Relaxed point defects in Sr4Zr2TiO8Se2 (Pc)

Each is one defect in a periodic cell, named by the atoms that it adds and removes. Nearby atoms may have rearranged, and its site needn't be the most stable one. Unless it was free, the lattice is the bulk crystal's, which may come from another functional.

One interstitial O atom (O65Se16Sr32Ti8Zr16, charge -2), relaxed in r2SCAN:
137
Lattice="-2.0763 0 11.5705 -1.0381 -11.7162 5.7852 16.2708 0 -0.0614" pbc="T T T"
O 3.842 -0.256 0.953
Sr 14.135 -1.406 1.129
Sr 1.587 -1.471 1.828
O 11.979 -2.668 1.855
Sr 5.699 -1.486 2.497
Se 6.292 -4.424 2.648
O -0.485 -0.046 2.729
O 15.677 -3.112 2.863
Se 8.915 -1.49 3.063
Sr 9.59 -4.408 3.183
O 3.439 -2.658 3.294
Zr 11.767 -7.316 3.596
Zr 11.621 -1.457 3.599
O 3.072 -5.606 3.749
O 13.754 -7.175 3.848
O 13.648 -1.322 3.835
Sr 13.595 -4.449 3.949
Ti -0.465 -7.451 4.414
O 1.105 -1.554 4.48
Ti -0.811 -1.396 4.534
O 11.485 -9.027 4.742
Sr 0.971 -4.254 4.807
O 11.5 -3.189 4.756
Zr 2.778 -7.335 4.962
Zr 3.08 -1.445 5.032
O 11.189 -0.287 5.235
Sr 5.097 -10.158 5.326
O 11.46 -6.06 5.304
Sr 5.062 -4.443 5.426
Se 5.788 -7.296 5.479
O 0.842 -6.571 5.464
Se 5.781 -1.47 5.501
O -0.972 -8.668 5.72
O 14.848 -5.518 5.792
O 15.164 -2.661 5.789
Se 8.395 -4.364 5.931
Se 8.398 -10.22 5.967
Sr 9.004 -7.295 6.085
Sr 8.957 -1.432 6.082
O 2.813 -9.018 6.209
O 2.891 -3.16 6.21
Zr 11.089 -10.227 6.466
Zr 11.099 -4.359 6.51
O 13.124 -10.233 6.723
O 2.687 -0.261 6.692
Sr 13.202 -7.393 6.829
O 2.989 -6.062 6.757
Sr 13.09 -1.487 6.976
O 13.006 -4.128 7.172
Ti 14.915 -4.491 7.278
Ti -1.309 -10.332 7.371
O 0.602 -10.259 7.495
O 0.566 -4.221 7.481
O 10.894 -8.486 7.603
O 10.746 -2.572 7.6
Sr 0.532 -7.42 7.736
Sr 0.531 -1.536 7.707
Zr 2.612 -10.247 7.931
Zr 2.57 -4.43 7.903
O 10.794 -11.426 8.15
Sr 4.69 -7.304 8.217
O 10.693 -5.537 8.173
Sr 4.595 -1.475 8.271
Se 5.306 -10.257 8.361
Se 5.295 -4.359 8.44
O -1.403 -0.007 8.514
O 14.714 -8.926 8.555
O -1.433 -5.862 8.612
Se 7.883 -7.332 8.885
Sr 8.484 -4.376 8.945
O -1.51 -2.923 8.901
Se 7.854 -1.434 8.887
Sr 8.529 -10.261 8.987
O 2.413 -8.52 9.099
O 2.376 -2.659 9.126
Zr 10.592 -7.308 9.336
Zr 10.561 -1.445 9.341
O 12.632 -7.193 9.489
O 2.253 -11.419 9.629
O 2.163 -5.6 9.588
O 12.597 -1.339 9.553
Sr 12.621 -10.263 9.793
Sr 12.617 -4.449 9.767
Ti 14.416 -7.299 10.203
Ti 14.399 -1.602 10.216
O 0.068 -7.485 10.416
Sr 0.069 -10.2 10.536
O 10.426 -9.041 10.511
Sr 0.052 -4.368 10.509
O 10.459 -3.177 10.542
O 0.056 -1.501 10.583
Zr 2.104 -7.32 10.818
Zr 2.094 -1.493 10.84
O 10.307 -6.129 11.048
O 10.277 -0.255 11.064
Sr 4.159 -10.231 11.166
Sr 4.168 -4.35 11.205
Se 4.788 -7.282 11.262
Se 4.787 -1.388 11.284
O -1.911 -11.613 11.367
O 14.035 -8.644 11.419
O -1.996 -5.861 11.432
O 13.99 -2.81 11.545
Se 7.386 -4.367 11.742
Se 7.365 -10.196 11.751
Sr 8.065 -7.291 11.898
Sr 8.009 -1.431 11.881
O 1.925 -9.044 11.976
O 1.967 -3.207 11.99
Zr 10.095 -10.258 12.246
Zr 10.089 -4.385 12.238
O 12.099 -10.55 12.347
O 1.698 -6.107 12.468
O 12.099 -4.57 12.612
Sr 12.116 -7.258 12.738
Ti 13.882 -10.283 13.078
O -0.443 -4.161 13.103
O -0.465 -10.034 13.152
Sr -0.414 -7.382 13.232
Ti -2.336 -4.405 13.222
O 9.969 -8.517 13.413
Zr 1.509 -10.204 13.719
Zr 1.515 -4.387 13.714
O 9.741 -5.582 13.931
O 9.738 -11.39 13.96
Se 4.265 -10.318 14.149
Sr 3.678 -7.371 14.097
O 13.309 -8.981 14.218
O -2.337 -5.9 14.361
Se 6.912 -7.32 14.659
Sr 7.489 -10.23 14.766
O 1.559 -8.523 14.873
O 1.146 -11.466 15.36
O -0.901 -8.232 15.447
Sr 11.582 -10.324 15.625
Sr -1.037 -10.484 16.411
O 13.141 -11.704 17.203

One interstitial Se atom (O64Se17Sr32Ti8Zr16, charge -2), loosely relaxed in r2SCAN:
137
Lattice="-2.0763 0 11.5705 -1.0381 -11.7162 5.7852 16.2708 0 -0.0614" pbc="T T T"
O 3.908 -0.168 0.79
Sr 14.181 -1.52 1.163
O 11.863 -2.652 1.779
Sr 1.734 -1.413 1.902
Sr 5.611 -1.391 2.472
Se 6.326 -4.344 2.587
O 15.606 -0.012 2.696
O -0.365 -3.011 2.858
Se 8.931 -1.411 3.048
Sr 9.512 -4.346 3.145
O 3.512 -0.176 3.433
O 3.465 -5.983 3.5
O 3.173 -3.03 3.584
Zr 11.645 -1.495 3.563
O 13.649 -7.571 3.724
O 13.663 -1.713 3.795
Sr 13.642 -4.363 4.045
Ti 15.451 -7.333 4.411
Ti -0.786 -1.464 4.519
O 1.091 -1.21 4.5
O 11.326 -9.043 4.705
O 1.078 -7.128 4.658
O 11.304 -3.225 4.652
Sr 1.149 -4.373 4.776
Zr 3.093 -1.464 5.017
Zr 3.068 -7.32 5.18
O 11.471 -6.122 5.245
Sr 5.074 -10.3 5.349
O 11.457 -0.27 5.252
Sr 5.161 -4.459 5.356
Se 5.842 -7.385 5.477
Se 5.803 -1.543 5.514
O 15.004 -5.955 5.578
O 15.08 -0.072 5.608
O -0.973 -8.731 5.695
O -0.836 -2.863 5.74
Se 8.418 -10.302 5.956
O 2.884 -9.299 5.972
Sr 9.098 -7.385 6.027
O 2.989 -5.348 6.007
Se 8.434 -4.48 5.954
Sr 8.984 -1.516 6.042
Zr 11.141 -4.36 6.448
Zr 11.12 -10.27 6.458
O 2.605 -2.761 6.531
O 13.15 -4.035 6.6
O 13.136 -10.088 6.661
Sr 13.001 -7.354 6.904
Sr 13.11 -1.426 6.97
Ti 14.919 -4.294 7.33
O 0.572 -10.408 7.425
Ti 14.934 -10.32 7.355
O 0.528 -4.661 7.43
O 10.868 -8.536 7.595
Sr -0.041 -7.224 7.553
O 10.785 -2.662 7.58
Sr 0.648 -1.453 7.677
Zr 2.567 -10.156 7.912
Se 2.709 -7.355 7.934
Zr 2.542 -4.509 7.919
O 11.085 -5.628 8.123
O 10.917 -11.458 8.161
Sr 4.459 -1.437 8.248
Se 5.326 -10.228 8.377
Sr 5.466 -7.292 8.419
O 14.444 -5.711 8.441
Se 5.276 -4.327 8.385
O -1.41 -2.931 8.614
O -1.498 -8.955 8.654
Se 7.891 -1.384 8.835
Se 8.175 -7.233 8.879
Sr 8.522 -4.286 8.936
Sr 8.583 -10.231 8.954
O 2.258 -2.773 9.19
Zr 10.726 -7.334 9.39
Zr 10.604 -1.469 9.351
O 12.701 -7.616 9.611
O 12.62 -1.705 9.588
Sr 12.62 -10.261 9.837
O 2.145 -9.322 9.817
O 2.221 -5.337 9.82
Sr 12.63 -4.353 9.87
O 0.034 -7.127 10.154
Ti -1.833 -1.47 10.316
O 0.049 -1.255 10.307
Ti -1.824 -7.356 10.387
O 10.358 -9.075 10.478
O 10.303 -3.217 10.46
Sr 0.075 -10.288 10.642
Sr 0.09 -4.433 10.604
Zr 2.045 -7.332 10.658
Zr 2.059 -1.473 10.81
O 10.401 -0.282 11.044
Sr 4.042 -10.328 11.125
O 10.519 -6.121 11.056
Sr 4.062 -4.433 11.166
Se 4.745 -7.381 11.294
Se 4.777 -1.516 11.268
O 14.078 -5.923 11.416
O 14.066 -0.067 11.415
O -1.928 -2.864 11.523
O -1.869 -8.72 11.603
Se 7.396 -10.301 11.715
Se 7.397 -4.466 11.709
Sr 7.955 -1.513 11.832
Sr 8.005 -7.372 11.868
O 1.89 -11.616 12.172
Zr 10.1 -10.244 12.241
Zr 10.099 -4.377 12.239
O 1.672 -3.024 12.157
O 1.528 -8.664 12.278
O 1.816 -5.991 12.318
O 12.124 -10.013 12.47
O 12.118 -4.16 12.486
Sr 12.103 -7.356 12.763
Ti -2.351 -10.24 13.234
O -0.474 -4.625 13.232
Ti -2.343 -4.401 13.227
O -0.481 -10.526 13.271
O 9.764 -8.517 13.352
Sr -0.337 -7.286 13.522
Zr 1.53 -10.172 13.703
Zr 1.546 -4.479 13.71
O 9.938 -11.464 13.931
O 9.881 -5.597 13.919
Sr 3.431 -7.291 14.035
Se 4.239 -10.203 14.139
O 13.49 -11.626 14.321
O 13.539 -5.818 14.312
O -2.426 -8.838 14.44
Se 6.847 -7.263 14.614
Sr 7.43 -10.194 14.724
O 1.197 -8.674 15.035
Zr 9.557 -7.333 15.112
O 1.35 -11.633 15.189
Sr 11.566 -10.226 15.652
Sr -0.971 -10.325 16.312

One interstitial Se atom (O64Se17Sr32Ti8Zr16, charge -1, atomic moments summing to 0.8 μB), loosely relaxed in r2SCAN:
137
Lattice="-2.0763 0 11.5705 -1.0381 -11.7162 5.7852 16.2708 0 -0.0614" pbc="T T T"
O 3.914 -0.237 0.842
Sr 14.161 -1.511 1.164
O 11.861 -2.653 1.787
Sr 1.687 -1.425 1.911
Sr 5.639 -1.4 2.485
Se 6.306 -4.346 2.625
O 15.625 -0.019 2.682
O -0.346 -3.023 2.89
Se 8.928 -1.406 3.048
Sr 9.506 -4.345 3.153
O 3.162 -2.985 3.542
O 3.497 -0.1 3.484
O 3.428 -5.904 3.586
Zr 11.643 -1.496 3.569
O 13.649 -7.567 3.726
O 13.669 -1.716 3.804
Sr 13.632 -4.368 4.052
Ti 15.446 -7.344 4.404
Ti -0.785 -1.474 4.528
O 1.093 -1.194 4.514
O 11.325 -9.037 4.711
O 1.088 -7.183 4.653
O 11.301 -3.223 4.658
Sr 1.15 -4.428 4.816
Zr 3.087 -1.469 5.015
Zr 3.077 -7.397 5.122
O 11.472 -6.116 5.244
O 11.455 -0.265 5.25
Sr 5.158 -10.313 5.329
Sr 5.111 -4.47 5.388
Se 5.836 -7.386 5.483
Se 5.794 -1.544 5.506
O 15.037 -5.954 5.573
O 15.089 -0.069 5.609
O -0.98 -8.739 5.688
O -0.816 -2.865 5.76
O 2.906 -9.359 5.907
Se 8.418 -10.3 5.957
Sr 9.103 -7.382 6.032
Se 8.426 -4.48 5.962
Sr 8.974 -1.514 6.046
O 2.955 -5.519 6.178
Zr 11.117 -10.267 6.46
Zr 11.137 -4.359 6.45
O 2.631 -2.845 6.471
O 13.154 -4.034 6.602
O 13.135 -10.087 6.669
Sr 12.99 -7.354 6.902
Sr 13.093 -1.42 6.97
Ti 14.933 -10.323 7.337
Ti 14.911 -4.29 7.344
O 0.58 -10.428 7.376
O 0.53 -4.66 7.474
O 10.862 -8.539 7.6
Sr -0.048 -7.225 7.551
O 10.781 -2.666 7.587
Sr 0.62 -1.428 7.653
Zr 2.579 -10.224 7.827
Se 2.716 -7.358 7.935
Zr 2.52 -4.447 7.998
O 11.087 -5.629 8.123
O 10.92 -11.464 8.158
Sr 4.506 -1.419 8.25
Se 5.315 -10.219 8.358
Sr 5.49 -7.285 8.424
O 14.438 -5.714 8.443
Se 5.26 -4.329 8.404
O -1.464 -8.963 8.649
O -1.413 -2.933 8.634
Se 7.884 -1.386 8.84
Se 8.183 -7.231 8.885
Sr 8.534 -4.285 8.943
Sr 8.59 -10.227 8.958
O 2.255 -2.708 9.136
Zr 10.733 -7.334 9.393
Zr 10.597 -1.467 9.352
O 2.148 -9.165 9.633
O 12.711 -7.63 9.595
O 12.619 -1.698 9.584
Sr 12.618 -10.265 9.832
O 2.23 -5.284 9.879
Sr 12.607 -4.354 9.878
O 0.038 -7.082 10.159
Ti -1.844 -1.47 10.314
O 0.051 -1.253 10.315
Ti -1.827 -7.348 10.378
O 10.361 -9.069 10.484
O 10.305 -3.208 10.473
Sr 0.089 -10.275 10.594
Sr 0.035 -4.41 10.606
Zr 2.03 -7.268 10.71
Zr 2.055 -1.473 10.808
O 10.403 -0.275 11.04
Sr 4.014 -10.314 11.09
O 10.538 -6.109 11.052
Sr 4.129 -4.424 11.212
Se 4.732 -7.379 11.285
Se 4.776 -1.518 11.269
O 14.067 -5.927 11.417
O 14.057 -0.057 11.398
O -1.936 -2.849 11.538
O -1.85 -8.724 11.584
Se 7.387 -10.298 11.71
Se 7.397 -4.467 11.714
Sr 7.963 -1.512 11.835
Sr 8.007 -7.372 11.873
O 1.702 -3.069 12.115
O 1.887 -11.656 12.201
Zr 10.093 -10.242 12.238
O 1.553 -8.733 12.184
Zr 10.1 -4.376 12.248
O 1.799 -6.051 12.395
O 12.124 -10.015 12.462
O 12.121 -4.156 12.511
Sr 12.093 -7.356 12.766
Ti -2.354 -10.239 13.21
O -0.473 -4.62 13.207
Ti -2.348 -4.4 13.247
O -0.472 -10.515 13.269
O 9.761 -8.521 13.359
Sr -0.362 -7.282 13.496
Zr 1.534 -10.188 13.69
Zr 1.532 -4.46 13.715
O 9.935 -11.467 13.926
O 9.882 -5.601 13.919
Sr 3.463 -7.285 14.049
Se 4.247 -10.194 14.108
O 13.509 -11.625 14.308
O 13.561 -5.83 14.32
O -2.427 -8.838 14.42
Se 6.842 -7.261 14.619
Sr 7.431 -10.193 14.72
O 1.247 -8.611 14.957
Zr 9.551 -7.33 15.115
O 1.362 -11.594 15.221
Sr 11.541 -10.229 15.643
Sr -1.035 -10.333 16.275

One interstitial Sr atom (O64Se16Sr33Ti8Zr16, charge +2), relaxed in r2SCAN:
137
Lattice="-2.0763 0 11.5705 -1.0381 -11.7162 5.7852 16.2708 0 -0.0614" pbc="T T T"
O 3.918 -0.22 0.86
Sr 14.142 -1.51 1.186
O 11.833 -2.66 1.787
Sr 1.528 -1.474 1.877
Sr 5.699 -1.482 2.452
Se 6.319 -4.393 2.571
O -0.384 -3.037 2.915
Se 8.94 -1.356 3.015
Sr 9.48 -4.326 3.141
O 3.385 -2.651 3.254
Zr 11.659 -1.533 3.552
O 13.685 -7.562 3.754
O 3.305 -5.563 3.804
O 13.662 -1.761 3.836
Sr 13.611 -4.402 4.056
O 1.051 -7.078 4.412
Ti 15.446 -7.328 4.461
Ti -0.813 -1.507 4.542
O 1.099 -1.342 4.543
O 11.312 -3.217 4.673
O 11.354 -8.988 4.771
Sr 1.026 -4.426 4.783
Zr 2.96 -7.296 4.979
Zr 3.089 -1.469 5.01
O 11.556 -6.088 5.245
O 11.408 -0.193 5.174
Sr 4.723 -10.333 5.287
Sr 5.149 -4.356 5.346
Se 5.621 -7.257 5.384
Se 5.816 -1.472 5.449
O 15.122 -5.882 5.579
O 15.123 -0.05 5.577
O -0.857 -8.654 5.794
O -0.899 -2.831 5.823
Se 8.616 -10.417 5.892
Se 8.42 -4.509 5.938
Sr 8.962 -1.52 6.011
Sr 9.534 -7.278 6.102
O 2.721 -8.994 6.201
O 2.854 -3.193 6.152
Zr 11.244 -10.284 6.462
Zr 11.137 -4.324 6.456
O 13.225 -9.977 6.652
O 2.673 -6.101 6.657
O 13.149 -4.099 6.69
O 2.877 -0.262 6.69
Sr 13.166 -7.323 6.95
Sr 13.111 -1.445 6.951
Sr 6.901 -8.78 7.191
O 0.544 -10.569 7.344
Ti -1.323 -10.266 7.443
Ti 14.931 -4.321 7.367
O 0.57 -4.482 7.454
O 10.787 -2.641 7.567
O 10.879 -8.627 7.71
Sr 0.461 -7.184 7.691
Sr 0.533 -1.389 7.69
Zr 2.442 -10.271 7.934
Zr 2.551 -4.34 7.896
O 10.967 -5.663 8.069
O 11.078 -11.501 8.153
Sr 4.19 -7.227 8.282
Se 5.281 -4.422 8.329
Sr 4.699 -1.457 8.255
O 14.586 -11.705 8.488
Se 5.077 -10.278 8.484
O 14.628 -5.79 8.466
O 14.69 0 8.501
O -1.347 -8.926 8.706
O -1.437 -3.004 8.704
Se 7.894 -1.36 8.829
Sr 8.467 -4.28 8.912
Se 8.078 -7.189 9.024
Sr 9.014 -10.318 9.109
O 2.151 -8.55 9.065
O 2.326 -2.663 9.053
Zr 10.725 -7.296 9.415
Zr 10.595 -1.476 9.35
O 12.726 -7.524 9.509
O 2.369 -5.655 9.535
O 12.62 -1.712 9.52
O 2.22 -11.438 9.605
Sr 12.653 -10.225 9.877
Sr 12.569 -4.354 9.862
Ti 14.39 -1.502 10.242
Ti -1.837 -7.299 10.346
O 0.048 -7.072 10.358
O 0.039 -1.396 10.395
O 10.265 -3.193 10.467
Sr 0.001 -10.335 10.566
O 10.482 -8.996 10.598
Sr -0.03 -4.409 10.564
Zr 2.013 -7.314 10.842
Zr 2.028 -1.519 10.813
O 10.602 -6.062 11.045
O 10.529 -0.251 11.034
Sr 4.179 -4.415 11.136
Se 4.749 -7.376 11.224
Se 4.76 -1.441 11.243
Sr 4.077 -10.292 11.268
O 14.042 -0.055 11.333
O 14.065 -5.863 11.385
O -1.983 -8.659 11.59
O -2.008 -2.849 11.568
Se 7.399 -10.297 11.662
Se 7.374 -4.49 11.702
Sr 7.953 -1.593 11.823
O 1.822 -3.222 11.939
O 1.797 -9.048 11.961
Sr 7.896 -7.39 11.951
Zr 10.082 -4.384 12.236
Zr 10.091 -10.255 12.287
O 1.772 -6.151 12.514
O 12.086 -4.11 12.507
O 12.115 -10.121 12.556
Sr 12.071 -7.38 12.737
O -0.454 -10.433 13.116
Ti 13.878 -4.374 13.138
Ti -2.351 -10.261 13.223
O -0.463 -4.514 13.19
O 9.738 -8.542 13.41
Sr -0.542 -7.241 13.438
Zr 1.499 -10.258 13.673
Zr 1.522 -4.393 13.702
O 9.894 -11.451 13.949
O 9.878 -5.614 13.908
Sr 3.608 -7.314 14.005
O 13.539 -5.827 14.219
Se 4.204 -10.224 14.272
O -2.44 -8.928 14.481
Sr 7.504 -10.173 14.68
Se 6.836 -7.263 14.741
O 1.214 -8.576 14.879
Zr 9.592 -7.316 15.114
O 1.125 -11.489 15.32
Sr 11.553 -10.239 15.609
Sr -1.102 -10.373 16.347

One interstitial Zr atom (O64Se16Sr32Ti8Zr17, charge +4), loosely relaxed in r2SCAN:
137
Lattice="-2.0763 0 11.5705 -1.0381 -11.7162 5.7852 16.2708 0 -0.0614" pbc="T T T"
O 3.978 -0.182 0.854
Sr 14.111 -1.548 1.172
O 11.838 -2.68 1.8
Sr 1.499 -1.524 1.861
Sr 5.679 -1.488 2.454
Se 6.322 -4.387 2.577
O -0.45 -3.064 2.901
Se 8.92 -1.37 3.014
Sr 9.455 -4.334 3.128
O 3.365 -2.678 3.264
Zr 11.643 -1.537 3.559
O 13.649 -7.581 3.828
O 3.454 -5.63 3.822
O 13.647 -1.703 3.855
Sr 13.601 -4.398 4.063
O 1.078 -7.099 4.402
Ti 15.438 -7.341 4.451
Ti -0.814 -1.493 4.536
O 1.104 -1.311 4.465
O 11.305 -3.215 4.682
O 11.232 -8.998 4.774
Sr 1.013 -4.418 4.778
Zr 2.948 -7.3 4.971
Zr 3.086 -1.468 4.993
Sr 4.693 -10.363 5.225
O 11.54 -6.082 5.249
O 11.373 -0.191 5.172
Sr 5.169 -4.359 5.357
Se 5.81 -1.468 5.444
Se 5.79 -7.352 5.524
O 15.135 -5.89 5.566
O 15.166 -0.034 5.582
O -0.84 -8.659 5.795
O -0.904 -2.819 5.813
Se 8.397 -4.483 5.927
Se 8.383 -10.294 5.991
Sr 8.932 -1.507 6.027
Sr 9.507 -7.238 6.054
O 2.773 -8.991 6.217
O 2.85 -3.176 6.151
Zr 11.236 -10.26 6.462
Zr 11.115 -4.314 6.453
O 13.183 -9.969 6.611
O 2.724 -6.088 6.637
O 13.133 -4.143 6.725
O 2.816 -0.252 6.663
Sr 13.19 -7.296 6.912
Sr 13.108 -1.439 6.954
Zr 6.849 -8.795 7.186
O 0.54 -10.559 7.407
Ti 14.919 -10.275 7.362
O 0.571 -4.481 7.425
Ti -1.336 -4.319 7.438
O 10.784 -2.638 7.583
O 10.798 -8.622 7.698
Sr 0.467 -7.186 7.703
Sr 0.534 -1.376 7.697
Zr 2.427 -10.275 7.908
Zr 2.546 -4.33 7.888
O 11.008 -11.499 8.128
O 10.814 -5.656 8.067
Sr 4.167 -7.189 8.319
Se 5.277 -4.419 8.339
Sr 4.698 -1.462 8.25
Se 5.26 -10.198 8.414
O 14.536 -11.704 8.451
O 14.66 -5.796 8.475
O -1.42 -8.93 8.678
O -1.451 -3.001 8.714
Se 7.869 -1.389 8.838
Se 7.881 -7.328 8.861
Sr 8.504 -4.313 8.919
O 2.196 -8.572 9.074
O 2.313 -2.674 9.068
Sr 8.993 -10.361 9.154
Zr 10.559 -1.469 9.346
Zr 10.712 -7.313 9.378
O 12.674 -7.43 9.491
O 2.325 -5.669 9.515
O 12.596 -1.638 9.541
O 2.375 -11.446 9.58
Sr 12.576 -4.324 9.847
Sr 12.635 -10.256 9.894
Ti -1.851 -7.292 10.33
Ti 14.377 -1.486 10.257
O 0.035 -7.167 10.368
O 10.29 -3.188 10.48
O 0.025 -1.4 10.453
Sr 0.007 -10.306 10.552
O 10.432 -8.982 10.593
Sr -0.029 -4.424 10.578
Zr 2.024 -1.532 10.812
Zr 2.019 -7.32 10.851
O 10.361 -6.113 11.005
O 10.346 -0.24 11.042
Se 4.749 -7.365 11.244
Sr 4.188 -4.403 11.151
Se 4.755 -1.435 11.243
Sr 4.1 -10.282 11.255
O 14.049 -0.023 11.342
O 14.099 -5.853 11.375
O -2.07 -8.649 11.561
O -2.05 -2.838 11.573
Se 7.379 -10.269 11.685
Se 7.356 -4.47 11.687
Sr 7.975 -1.567 11.825
Sr 7.98 -7.359 11.923
O 1.822 -9.055 11.958
O 1.817 -3.22 11.963
Zr 10.049 -4.393 12.227
Zr 10.068 -10.261 12.301
O 1.745 -6.154 12.505
O 12.069 -4.223 12.462
O 12.094 -10.174 12.551
Sr 12.027 -7.361 12.73
O -0.462 -10.3 13.121
Ti 13.859 -4.418 13.142
Ti -2.366 -10.248 13.217
O -0.475 -4.524 13.248
O 9.772 -8.541 13.423
Sr -0.553 -7.297 13.407
Zr 1.504 -10.264 13.651
Zr 1.529 -4.406 13.708
O 9.872 -5.637 13.902
O 9.843 -11.439 13.962
Sr 3.59 -7.309 14.026
Se 4.209 -10.235 14.246
O 13.523 -5.868 14.224
O 13.684 -11.707 14.288
O -2.496 -8.915 14.478
Sr 7.458 -10.191 14.696
Se 6.83 -7.268 14.687
O 1.31 -8.584 14.918
Zr 9.566 -7.311 15.115
O 1.085 -11.515 15.283
Sr 11.542 -10.237 15.574
Sr -1.122 -10.382 16.334

One interstitial Zr atom (O64Se16Sr32Ti8Zr17, charge +3, atomic moments summing to 0.7 μB), loosely relaxed in r2SCAN:
137
Lattice="-2.0763 0 11.5705 -1.0381 -11.7162 5.7852 16.2708 0 -0.0614" pbc="T T T"
O 3.949 -0.196 0.86
Sr 14.117 -1.534 1.173
O 11.843 -2.669 1.798
Sr 1.505 -1.502 1.856
Sr 5.686 -1.471 2.465
Se 6.324 -4.375 2.569
O -0.438 -3.055 2.901
Se 8.924 -1.37 3.019
Sr 9.464 -4.336 3.133
O 3.36 -2.669 3.257
Zr 11.641 -1.526 3.56
O 13.653 -7.573 3.822
O 3.426 -5.614 3.818
O 13.649 -1.709 3.852
Sr 13.605 -4.399 4.062
O 1.083 -7.104 4.415
Ti 15.444 -7.341 4.45
Ti 15.455 -1.493 4.473
O 1.101 -1.308 4.477
O 11.312 -3.216 4.681
O 11.255 -9.005 4.762
Sr 1.014 -4.429 4.772
Zr 2.976 -7.301 4.978
Zr 3.086 -1.471 4.998
O 11.385 -0.195 5.18
Sr 4.737 -10.336 5.266
O 11.519 -6.096 5.261
Sr 5.179 -4.374 5.354
Se 5.799 -7.305 5.469
Se 5.805 -1.483 5.456
O 15.137 -5.893 5.573
O 15.155 -0.037 5.587
O -0.843 -8.668 5.791
O -0.902 -2.823 5.812
Se 8.393 -10.352 5.922
Se 8.401 -4.473 5.933
Sr 8.943 -1.503 6.033
Sr 9.451 -7.276 6.073
O 2.839 -3.186 6.145
O 2.772 -8.996 6.213
Zr 11.211 -10.264 6.455
Zr 11.114 -4.326 6.453
O 13.177 -9.979 6.62
O 2.722 -6.097 6.646
O 13.136 -4.149 6.719
O 2.816 -0.263 6.674
Sr 13.174 -7.308 6.922
Sr 13.108 -1.442 6.948
Zr 6.857 -8.807 7.187
O 0.545 -10.548 7.413
Ti 14.921 -10.27 7.359
O 0.569 -4.493 7.429
Ti 14.934 -4.327 7.373
O 10.797 -2.637 7.579
O 10.802 -8.619 7.697
Sr 0.469 -7.195 7.694
Sr 0.531 -1.375 7.692
Zr 2.451 -10.272 7.919
Zr 2.548 -4.339 7.89
O 11.009 -11.493 8.135
O 10.837 -5.644 8.083
Sr 4.215 -7.225 8.291
Se 5.269 -4.414 8.34
Sr 4.688 -1.458 8.255
O 14.541 -11.697 8.461
Se 5.244 -10.248 8.464
O 14.653 -5.8 8.48
O -1.418 -8.918 8.676
O -1.449 -3.002 8.707
Se 7.864 -1.4 8.83
Se 7.868 -7.271 8.903
Sr 8.489 -4.321 8.928
Sr 8.959 -10.314 9.102
O 2.196 -8.562 9.068
O 2.307 -2.671 9.061
Zr 10.561 -1.471 9.343
Zr 10.684 -7.308 9.383
O 12.665 -7.444 9.502
O 2.325 -5.664 9.521
O 12.601 -1.644 9.543
O 2.347 -11.444 9.591
Sr 12.576 -4.337 9.844
Sr 12.629 -10.249 9.884
Ti 14.415 -7.297 10.264
Ti 14.382 -1.487 10.253
O 0.035 -7.159 10.367
O 0.028 -1.387 10.437
Sr 0.001 -10.307 10.547
O 10.292 -3.193 10.476
O 10.429 -8.99 10.586
Sr -0.029 -4.432 10.57
Zr 2.022 -7.322 10.844
Zr 2.027 -1.523 10.811
O 10.383 -6.109 11.024
O 10.37 -0.25 11.043
Sr 4.175 -4.412 11.146
Sr 4.106 -10.29 11.245
Se 4.736 -7.367 11.245
Se 4.743 -1.446 11.246
O 14.091 -5.859 11.381
O 14.052 -0.029 11.351
O -2.056 -8.659 11.559
O -2.036 -2.842 11.57
Se 7.381 -10.275 11.681
Se 7.348 -4.46 11.696
Sr 7.968 -1.554 11.82
Sr 7.963 -7.356 11.911
O 1.811 -9.059 11.952
O 1.806 -3.222 11.951
Zr 10.05 -4.387 12.233
Zr 10.066 -10.257 12.293
O 1.746 -6.151 12.502
O 12.072 -4.206 12.47
O 12.095 -10.156 12.552
Sr 12.034 -7.364 12.731
O -0.462 -10.324 13.125
Ti 13.863 -4.41 13.139
Ti -2.367 -10.247 13.214
O -0.473 -4.528 13.243
O 9.772 -8.533 13.417
Sr -0.549 -7.291 13.411
Zr 1.507 -10.262 13.658
Zr 1.53 -4.4 13.705
O 9.876 -5.625 13.913
O 9.85 -11.44 13.959
Sr 3.599 -7.3 14.033
Se 4.204 -10.233 14.234
O 13.528 -5.857 14.231
O 13.673 -11.703 14.291
O -2.484 -8.906 14.474
Sr 7.45 -10.201 14.695
Se 6.831 -7.264 14.676
O 1.29 -8.577 14.902
Zr 9.563 -7.313 15.119
O 1.105 -11.5 15.302
Sr 11.544 -10.236 15.581
Sr -1.11 -10.373 16.339
